Relaxed structures from a DFT study of interstitial Al at the Frank partial of interstitial type in Si (Fd-3m)

They can include metastable forms and reference structures, such as a clean host or a free molecule. Learned potentials proposed many of the starting structures, and made any amorphous part.

The defect in the dipole's cell (AlSi624, charge +3), relaxed in r2SCAN:
625
Lattice="20.0514 -20.3168 -0.0005 20.2121 20.3168 -0.0013 0 0 15.3992" pbc="T T T"
Si 25.358 -12.391 0.024
Si 18.644 -9.758 0.02
Si 14.114 -9.166 0.005
Si 20.892 -9.01 0.041
Si 14.132 -6.774 0.044
Si 25.556 6.787 0.043
Si 18.798 9.018 0.039
Si 25.577 9.179 0.003
Si 21.046 9.768 0.018
Si 14.339 12.402 0.02
Si 25.368 -10.046 0.061
Si 27.655 -9.52 0.104
Si 27.644 -7.137 0.118
Si 20.913 -6.659 0.08
Si 29.921 -6.591 0.128
Si 23.191 -5.973 0.1
Si 16.365 -5.899 0.069
Si 23.222 -3.597 0.138
Si 16.378 -3.519 0.12
Si 11.802 -2.815 0.121
Si 18.654 -2.738 0.13
Si 21.032 2.75 0.13
Si 27.886 2.832 0.126
Si 23.308 3.532 0.119
Si 16.451 3.604 0.141
Si 23.323 5.912 0.068
Si 16.494 5.98 0.101
Si 9.775 6.561 0.134
Si 18.772 6.667 0.08
Si 12.042 7.14 0.121
Si 12.036 9.524 0.104
Si 14.322 10.055 0.06
Si 29.897 -4.187 0.164
Si 25.502 -2.887 0.158
Si 18.707 -0.366 0.194
Si 20.982 0.378 0.194
Si 14.165 2.894 0.169
Si 9.761 4.162 0.18
Si 25.5 -0.465 0.273
Si 14.177 0.474 0.28
Si 11.918 -0.297 0.425
Si 27.754 0.308 0.413
Al 30.971 -1.862 1.512
Si 8.312 -1.345 1.472
Si 31.394 1.359 1.487
Si 6.025 -1.139 1.595
Si 33.807 -1.092 1.628
Si 33.685 1.167 1.603
Si 19.759 -19.146 1.746
Si 35.901 -1.956 1.724
Si 5.968 1.125 1.662
Si 3.859 1.959 1.736
Si 37.824 1.983 1.725
Si 22.099 18.347 1.728
Si 19.952 19.159 1.742
Si 17.564 -15.992 1.834
Si 6.388 -4.773 1.839
Si 8.506 -3.643 1.84
Si 31.193 3.667 1.841
Si 33.315 4.787 1.835
Si 19.941 15.212 1.849
Si 22.136 16.006 1.832
Si 24.121 -16.055 1.871
Si 19.76 -15.201 1.854
Si 13.082 -13.202 1.869
Si 26.442 -13.247 1.949
Si 19.752 -12.87 1.899
Si 15.265 -12.229 1.888
Si 21.987 -12.144 1.921
Si 15.271 -9.873 1.927
Si 10.806 -9.577 1.893
Si 17.499 -9.017 1.948
Si 10.857 -7.196 1.89
Si 33.329 -4.721 1.894
Si 35.63 -4.248 1.858
Si 6.367 4.742 1.903
Si 28.834 7.209 1.889
Si 22.193 9.028 1.946
Si 28.885 9.591 1.892
Si 24.419 9.885 1.925
Si 17.708 12.151 1.917
Si 24.43 12.242 1.885
Si 19.943 12.88 1.895
Si 26.613 13.217 1.866
Si 13.253 13.262 1.943
Si 28.737 -10.437 2.032
Si 22.001 -9.81 1.964
Si 24.277 -9.189 1.989
Si 31.003 -7.496 2.047
Si 24.287 -6.828 2.023
Si 17.514 -6.656 1.99
Si 26.567 -6.226 2.049
Si 12.977 -6.033 1.972
Si 19.775 -5.881 2.009
Si 12.967 -3.597 2.037
Si 26.717 3.615 2.038
Si 19.913 5.892 2.008
Si 26.713 6.051 1.972
Si 13.108 6.207 2.049
Si 22.174 6.667 1.989
Si 15.388 6.827 2.023
Si 8.696 7.498 2.043
Si 15.41 9.191 1.986
Si 17.686 9.816 1.961
Si 10.955 10.44 2.033
Si 26.522 -3.824 2.093
Si 19.803 -3.518 2.051
Si 22.089 -2.787 2.07
Si 15.226 -2.737 2.052
Si 22.12 -0.41 2.126
Si 17.569 0.422 2.126
Si 17.593 2.798 2.069
Si 24.461 2.751 2.052
Si 10.794 3.156 2.138
Si 19.88 3.528 2.051
Si 13.073 3.8 2.085
Si 28.798 -3.215 2.166
Si 15.304 -0.342 2.178
Si 24.387 0.356 2.178
Si 28.739 -0.711 2.433
Si 10.886 0.718 2.422
Si 8.838 -0.076 3.335
Si 30.827 0.134 3.377
Si 5.048 -1.929 3.542
Si 32.56 -1.57 3.541
Si 34.673 1.951 3.546
Si 2.893 -1.159 3.642
Si 36.824 1.175 3.644
Si 7.168 1.593 3.58
Si 20.772 -18.339 3.674
Si 36.864 -1.139 3.659
Si 2.858 1.156 3.662
Si 18.947 18.351 3.675
Si 20.835 -15.996 3.774
Si 23.053 -15.258 3.799
Si 16.471 -15.225 3.765
Si 16.431 -12.903 3.81
Si 23.078 -12.943 3.844
Si 18.643 -12.097 3.828
Si 11.955 -10.231 3.819
Si 9.708 -6.545 3.804
Si 5.186 -4.22 3.755
Si 9.732 -4.153 3.788
Si 32.245 -3.868 3.815
Si 7.445 3.882 3.824
Si 29.967 4.17 3.792
Si 34.513 4.239 3.756
Si 29.987 6.563 3.804
Si 32.122 7.72 3.797
Si 27.737 10.246 3.817
Si 21.053 12.108 3.823
Si 27.786 12.612 3.795
Si 23.265 12.917 3.806
Si 16.618 12.953 3.838
Si 23.23 15.239 3.762
Si 16.644 15.268 3.789
Si 18.863 16.008 3.768
Si 25.359 -12.389 3.875
Si 25.368 -10.044 3.913
Si 18.645 -9.756 3.87
Si 14.115 -9.165 3.855
Si 20.893 -9.009 3.892
Si 14.132 -6.773 3.894
Si 20.914 -6.657 3.932
Si 16.366 -5.899 3.919
Si 23.323 5.912 3.918
Si 18.773 6.667 3.93
Si 25.556 6.787 3.894
Si 18.798 9.018 3.889
Si 25.577 9.179 3.853
Si 21.046 9.767 3.868
Si 14.321 10.055 3.908
Si 14.336 12.402 3.869
Si 27.657 -9.519 3.955
Si 27.646 -7.134 3.973
Si 29.915 -6.561 3.983
Si 23.192 -5.971 3.954
Si 29.927 -4.158 4.049
Si 23.219 -3.594 3.998
Si 16.378 -3.519 3.97
Si 25.498 -2.88 4.038
Si 11.802 -2.815 3.971
Si 18.654 -2.738 3.981
Si 18.707 -0.366 4.043
Si 20.982 0.378 4.043
Si 21.031 2.75 3.98
Si 14.166 2.895 4.019
Si 27.888 2.854 3.975
Si 23.308 3.532 3.97
Si 16.451 3.604 3.991
Si 9.761 4.161 4.029
Si 16.494 5.98 3.951
Si 9.774 6.561 3.983
Si 12.042 7.139 3.971
Si 12.035 9.523 3.955
Si 25.513 -0.458 4.132
Si 14.178 0.474 4.13
Si 11.918 -0.297 4.275
Si 27.768 0.346 4.313
Si 8.313 -1.345 5.321
Si 6.027 -1.139 5.443
Si 33.688 1.158 5.44
Si 31.406 1.386 5.372
Si 33.74 -1.107 5.524
Si 5.968 1.126 5.512
Si 19.763 -19.145 5.597
Si 35.847 -1.954 5.568
Si 3.858 1.96 5.585
Si 37.829 1.984 5.578
Si 22.104 18.347 5.578
Si 19.958 19.16 5.592
Si 24.121 -16.054 5.721
Si 17.566 -15.991 5.684
Si 19.761 -15.199 5.703
Si 13.082 -13.196 5.721
Si 19.753 -12.868 5.749
Si 15.266 -12.227 5.739
Si 10.806 -9.577 5.743
Si 10.857 -7.196 5.739
Si 6.388 -4.773 5.689
Si 35.629 -4.255 5.713
Si 8.506 -3.642 5.69
Si 31.19 3.682 5.703
Si 33.311 4.795 5.69
Si 28.833 7.212 5.739
Si 28.885 9.592 5.742
Si 24.431 12.242 5.735
Si 19.943 12.879 5.744
Si 26.613 13.216 5.716
Si 19.939 15.21 5.697
Si 22.135 16.005 5.68
Si 26.441 -13.246 5.8
Si 21.988 -12.141 5.772
Si 15.272 -9.871 5.778
Si 22.005 -9.805 5.814
Si 24.281 -9.18 5.839
Si 17.499 -9.016 5.799
Si 17.514 -6.655 5.841
Si 12.977 -6.033 5.822
Si 33.33 -4.729 5.75
Si 6.368 4.743 5.753
Si 26.712 6.054 5.824
Si 22.174 6.667 5.839
Si 22.193 9.028 5.796
Si 15.409 9.191 5.835
Si 17.685 9.815 5.81
Si 24.42 9.885 5.775
Si 17.707 12.151 5.767
Si 13.249 13.257 5.792
Si 28.736 -10.437 5.883
Si 30.996 -7.491 5.895
Si 24.299 -6.817 5.875
Si 26.579 -6.2 5.901
Si 19.775 -5.881 5.86
Si 26.607 -3.792 5.94
Si 12.967 -3.597 5.886
Si 19.801 -3.517 5.904
Si 22.085 -2.786 5.926
Si 15.226 -2.737 5.902
Si 17.593 2.798 5.919
Si 24.461 2.752 5.902
Si 19.88 3.528 5.901
Si 26.718 3.618 5.894
Si 13.073 3.8 5.934
Si 19.913 5.892 5.858
Si 13.108 6.207 5.899
Si 15.388 6.827 5.872
Si 8.697 7.497 5.894
Si 10.955 10.442 5.882
Si 28.881 -3.139 5.997
Si 22.12 -0.41 5.976
Si 15.305 -0.342 6.027
Si 17.57 0.422 5.976
Si 24.386 0.357 6.032
Si 10.794 3.155 5.988
Si 28.81 -0.702 6.289
Si 10.886 0.718 6.272
Si 8.838 -0.075 7.185
Si 30.857 0.086 7.201
Si 5.053 -1.929 7.391
Si 32.522 -1.586 7.417
Si 7.168 1.593 7.43
Si 34.669 1.943 7.388
Si 20.774 -18.338 7.525
Si 2.899 -1.158 7.49
Si 36.85 -1.145 7.494
Si 2.86 1.157 7.513
Si 36.821 1.17 7.489
Si 18.939 18.348 7.514
Si 20.835 -15.996 7.624
Si 23.054 -15.257 7.649
Si 16.47 -15.227 7.614
Si 5.187 -4.221 7.603
Si 9.732 -4.153 7.638
Si 29.956 4.177 7.647
Si 34.512 4.234 7.603
Si 32.119 7.722 7.648
Si 27.787 12.611 7.646
Si 23.23 15.238 7.61
Si 16.648 15.268 7.641
Si 18.867 16.006 7.618
Si 16.43 -12.904 7.66
Si 23.078 -12.942 7.694
Si 25.359 -12.388 7.725
Si 18.643 -12.097 7.678
Si 11.954 -10.23 7.67
Si 18.645 -9.756 7.72
Si 14.114 -9.165 7.706
Si 20.894 -9.008 7.742
Si 14.132 -6.773 7.745
Si 9.708 -6.546 7.654
Si 32.242 -3.873 7.668
Si 7.446 3.883 7.674
Si 29.983 6.566 7.657
Si 25.557 6.788 7.746
Si 18.798 9.018 7.738
Si 25.577 9.18 7.704
Si 21.046 9.767 7.717
Si 27.738 10.244 7.669
Si 21.053 12.107 7.673
Si 14.334 12.399 7.718
Si 23.266 12.916 7.656
Si 16.616 12.953 7.688
Si 25.369 -10.044 7.762
Si 27.656 -9.517 7.804
Si 27.648 -7.133 7.821
Si 20.916 -6.657 7.781
Si 29.914 -6.554 7.833
Si 23.194 -5.969 7.803
Si 16.365 -5.899 7.77
Si 23.234 -3.593 7.844
Si 16.377 -3.519 7.821
Si 11.802 -2.815 7.821
Si 18.652 -2.738 7.832
Si 21.032 2.751 7.83
Si 27.889 2.834 7.825
Si 23.309 3.532 7.821
Si 16.451 3.605 7.841
Si 23.324 5.912 7.768
Si 16.494 5.981 7.801
Si 9.774 6.561 7.833
Si 18.773 6.667 7.779
Si 12.042 7.14 7.821
Si 12.034 9.525 7.804
Si 14.322 10.053 7.758
Si 29.928 -4.155 7.879
Si 25.519 -2.882 7.873
Si 18.708 -0.366 7.894
Si 20.984 0.379 7.894
Si 14.166 2.894 7.868
Si 9.762 4.161 7.88
Si 25.513 -0.46 7.983
Si 14.178 0.474 7.979
Si 11.919 -0.297 8.124
Si 27.769 0.316 8.133
Si 8.315 -1.344 9.172
Si 31.394 1.365 9.175
Si 6.028 -1.139 9.295
Si 33.753 -1.111 9.322
Si 33.68 1.153 9.287
Si 19.76 -19.146 9.446
Si 35.858 -1.951 9.421
Si 5.968 1.126 9.362
Si 3.86 1.96 9.437
Si 37.825 1.982 9.425
Si 22.104 18.346 9.421
Si 19.957 19.159 9.431
Si 17.565 -15.993 9.532
Si 6.388 -4.773 9.538
Si 8.506 -3.642 9.54
Si 31.188 3.66 9.541
Si 33.306 4.787 9.535
Si 19.944 15.21 9.546
Si 22.139 16.005 9.529
Si 24.122 -16.054 9.571
Si 19.76 -15.2 9.553
Si 13.081 -13.202 9.569
Si 26.442 -13.246 9.649
Si 19.753 -12.869 9.599
Si 15.264 -12.23 9.588
Si 21.988 -12.141 9.622
Si 15.271 -9.873 9.627
Si 10.805 -9.577 9.594
Si 17.498 -9.017 9.648
Si 10.856 -7.196 9.59
Si 33.33 -4.735 9.59
Si 35.627 -4.251 9.56
Si 6.368 4.743 9.603
Si 28.833 7.21 9.593
Si 22.193 9.028 9.646
Si 28.884 9.591 9.595
Si 24.42 9.885 9.626
Si 17.707 12.15 9.615
Si 24.431 12.242 9.585
Si 19.943 12.879 9.593
Si 26.613 13.217 9.566
Si 13.251 13.255 9.643
Si 28.736 -10.437 9.732
Si 22.006 -9.806 9.664
Si 24.282 -9.18 9.689
Si 30.997 -7.491 9.74
Si 24.3 -6.817 9.724
Si 17.515 -6.656 9.69
Si 26.58 -6.2 9.748
Si 12.976 -6.033 9.672
Si 19.776 -5.881 9.709
Si 12.966 -3.597 9.737
Si 26.72 3.611 9.739
Si 19.913 5.892 9.708
Si 26.713 6.048 9.674
Si 13.108 6.206 9.748
Si 22.174 6.667 9.689
Si 15.388 6.827 9.723
Si 8.697 7.498 9.744
Si 15.409 9.192 9.686
Si 17.686 9.815 9.66
Si 10.954 10.444 9.732
Si 26.614 -3.793 9.785
Si 19.805 -3.518 9.751
Si 28.892 -3.147 9.839
Si 22.091 -2.786 9.77
Si 15.224 -2.737 9.752
Si 22.121 -0.41 9.827
Si 17.568 0.422 9.825
Si 17.592 2.799 9.769
Si 24.463 2.75 9.752
Si 10.794 3.156 9.838
Si 19.88 3.529 9.75
Si 13.074 3.8 9.784
Si 15.303 -0.341 9.877
Si 24.388 0.355 9.881
Si 28.807 -0.708 10.125
Si 10.886 0.718 10.122
Si 8.838 -0.075 11.036
Si 30.861 0.078 11.022
Si 5.049 -1.929 11.239
Si 32.529 -1.592 11.217
Si 34.665 1.947 11.23
Si 2.893 -1.159 11.339
Si 36.878 -1.142 11.334
Si 36.819 1.171 11.341
Si 7.169 1.593 11.28
Si 20.771 -18.339 11.375
Si 2.858 1.157 11.362
Si 34.51 4.236 11.45
Si 18.959 18.347 11.362
Si 20.836 -15.997 11.473
Si 23.053 -15.258 11.499
Si 16.47 -15.227 11.463
Si 16.43 -12.905 11.509
Si 23.078 -12.943 11.544
Si 18.643 -12.098 11.527
Si 11.954 -10.232 11.519
Si 9.708 -6.545 11.505
Si 5.186 -4.22 11.454
Si 9.732 -4.152 11.489
Si 32.245 -3.873 11.507
Si 7.446 3.883 11.524
Si 29.963 4.162 11.491
Si 29.987 6.556 11.507
Si 32.12 7.718 11.497
Si 27.737 10.246 11.519
Si 21.053 12.108 11.523
Si 27.786 12.612 11.496
Si 23.265 12.917 11.505
Si 16.618 12.952 11.537
Si 23.23 15.239 11.462
Si 16.653 15.266 11.482
Si 18.871 16.006 11.465
Si 25.359 -12.389 11.575
Si 25.369 -10.044 11.612
Si 18.645 -9.757 11.57
Si 14.114 -9.166 11.555
Si 20.893 -9.008 11.591
Si 14.132 -6.774 11.594
Si 20.916 -6.657 11.631
Si 16.365 -5.9 11.619
Si 23.324 5.912 11.618
Si 18.773 6.667 11.63
Si 25.557 6.786 11.595
Si 18.798 9.018 11.588
Si 25.577 9.178 11.554
Si 21.046 9.768 11.567
Si 14.321 10.055 11.61
Si 14.335 12.402 11.569
Si 27.656 -9.518 11.654
Si 27.649 -7.135 11.668
Si 29.915 -6.557 11.68
Si 23.194 -5.97 11.651
Si 29.933 -4.158 11.726
Si 23.233 -3.594 11.69
Si 16.377 -3.52 11.669
Si 25.518 -2.884 11.715
Si 11.801 -2.815 11.671
Si 18.653 -2.738 11.679
Si 18.706 -0.366 11.742
Si 20.979 0.379 11.741
Si 21.031 2.75 11.679
Si 27.892 2.828 11.673
Si 14.166 2.895 11.719
Si 23.308 3.532 11.669
Si 16.451 3.605 11.691
Si 9.761 4.161 11.729
Si 16.494 5.981 11.651
Si 9.775 6.561 11.684
Si 12.043 7.138 11.669
Si 12.036 9.521 11.65
Si 25.517 -0.463 11.833
Si 14.178 0.474 11.83
Si 11.918 -0.297 11.975
Si 27.78 0.31 11.978
Si 8.31 -1.344 13.021
Si 31.393 1.348 13.002
Si 6.023 -1.138 13.144
Si 33.813 -1.103 13.071
Si 33.68 1.158 13.136
Si 5.968 1.126 13.211
Si 19.759 -19.145 13.296
Si 35.9 -1.959 13.262
Si 3.859 1.959 13.286
Si 37.823 1.983 13.276
Si 22.106 18.347 13.274
Si 19.96 19.16 13.286
Si 24.121 -16.056 13.421
Si 17.566 -15.992 13.381
Si 19.761 -15.2 13.402
Si 13.079 -13.205 13.419
Si 19.753 -12.869 13.448
Si 15.263 -12.232 13.438
Si 10.805 -9.578 13.443
Si 10.857 -7.197 13.44
Si 6.387 -4.772 13.389
Si 33.344 -4.726 13.421
Si 35.641 -4.254 13.406
Si 8.505 -3.642 13.39
Si 31.189 3.647 13.395
Si 33.306 4.783 13.385
Si 28.834 7.208 13.439
Si 28.885 9.59 13.443
Si 24.43 12.242 13.435
Si 19.944 12.88 13.444
Si 26.612 13.217 13.416
Si 19.941 15.211 13.398
Si 22.136 16.005 13.38
Si 26.442 -13.247 13.498
Si 21.988 -12.141 13.471
Si 15.27 -9.875 13.477
Si 22.005 -9.806 13.513
Si 24.281 -9.181 13.538
Si 17.497 -9.018 13.498
Si 17.513 -6.657 13.539
Si 12.977 -6.034 13.522
Si 6.367 4.742 13.452
Si 26.714 6.046 13.523
Si 22.174 6.667 13.539
Si 22.192 9.028 13.496
Si 15.409 9.191 13.537
Si 17.686 9.815 13.51
Si 24.419 9.886 13.475
Si 17.709 12.15 13.465
Si 13.252 13.26 13.497
Si 28.738 -10.437 13.581
Si 31.003 -7.5 13.581
Si 24.3 -6.818 13.572
Si 26.581 -6.201 13.595
Si 19.774 -5.882 13.558
Si 26.605 -3.794 13.629
Si 12.967 -3.597 13.586
Si 19.802 -3.519 13.599
Si 22.087 -2.787 13.615
Si 15.226 -2.737 13.601
Si 24.461 2.749 13.601
Si 17.593 2.798 13.619
Si 19.88 3.528 13.6
Si 26.72 3.608 13.585
Si 13.073 3.8 13.634
Si 19.913 5.892 13.558
Si 13.108 6.207 13.599
Si 15.388 6.827 13.573
Si 8.696 7.498 13.593
Si 10.958 10.437 13.578
Si 28.884 -3.145 13.678
Si 22.115 -0.411 13.673
Si 15.304 -0.342 13.727
Si 17.569 0.422 13.675
Si 24.378 0.354 13.722
Si 10.794 3.156 13.688
Si 28.825 -0.713 13.982
Si 10.885 0.718 13.972
Si 8.837 -0.076 14.885
Si 30.9 0.058 14.896
Si 32.678 -1.57 15.025
Si 5.048 -1.929 15.092
Si 7.168 1.593 15.13
Si 34.657 1.943 15.085
Si 20.773 -18.34 15.224
Si 2.892 -1.159 15.193
Si 36.871 -1.138 15.192
Si 2.859 1.156 15.212
Si 36.814 1.175 15.191
Si 18.953 18.351 15.214
Si 20.834 -15.998 15.323
Si 23.052 -15.259 15.348
Si 16.472 -15.227 15.313
Si 5.186 -4.22 15.304
Si 9.732 -4.152 15.338
Si 29.96 4.162 15.339
Si 34.514 4.234 15.297
Si 32.12 7.718 15.347
Si 27.786 12.612 15.345
Si 23.229 15.239 15.312
Si 16.651 15.267 15.338
Si 18.868 16.01 15.318
Si 16.43 -12.905 15.358
Si 23.077 -12.945 15.393
Si 18.643 -12.098 15.376
Si 11.954 -10.232 15.369
Si 9.708 -6.545 15.354
Si 32.237 -3.865 15.357
Si 7.446 3.882 15.373
Si 29.985 6.558 15.355
Si 27.737 10.245 15.367
Si 21.052 12.108 15.373
Si 23.265 12.917 15.356
Si 16.62 12.953 15.387
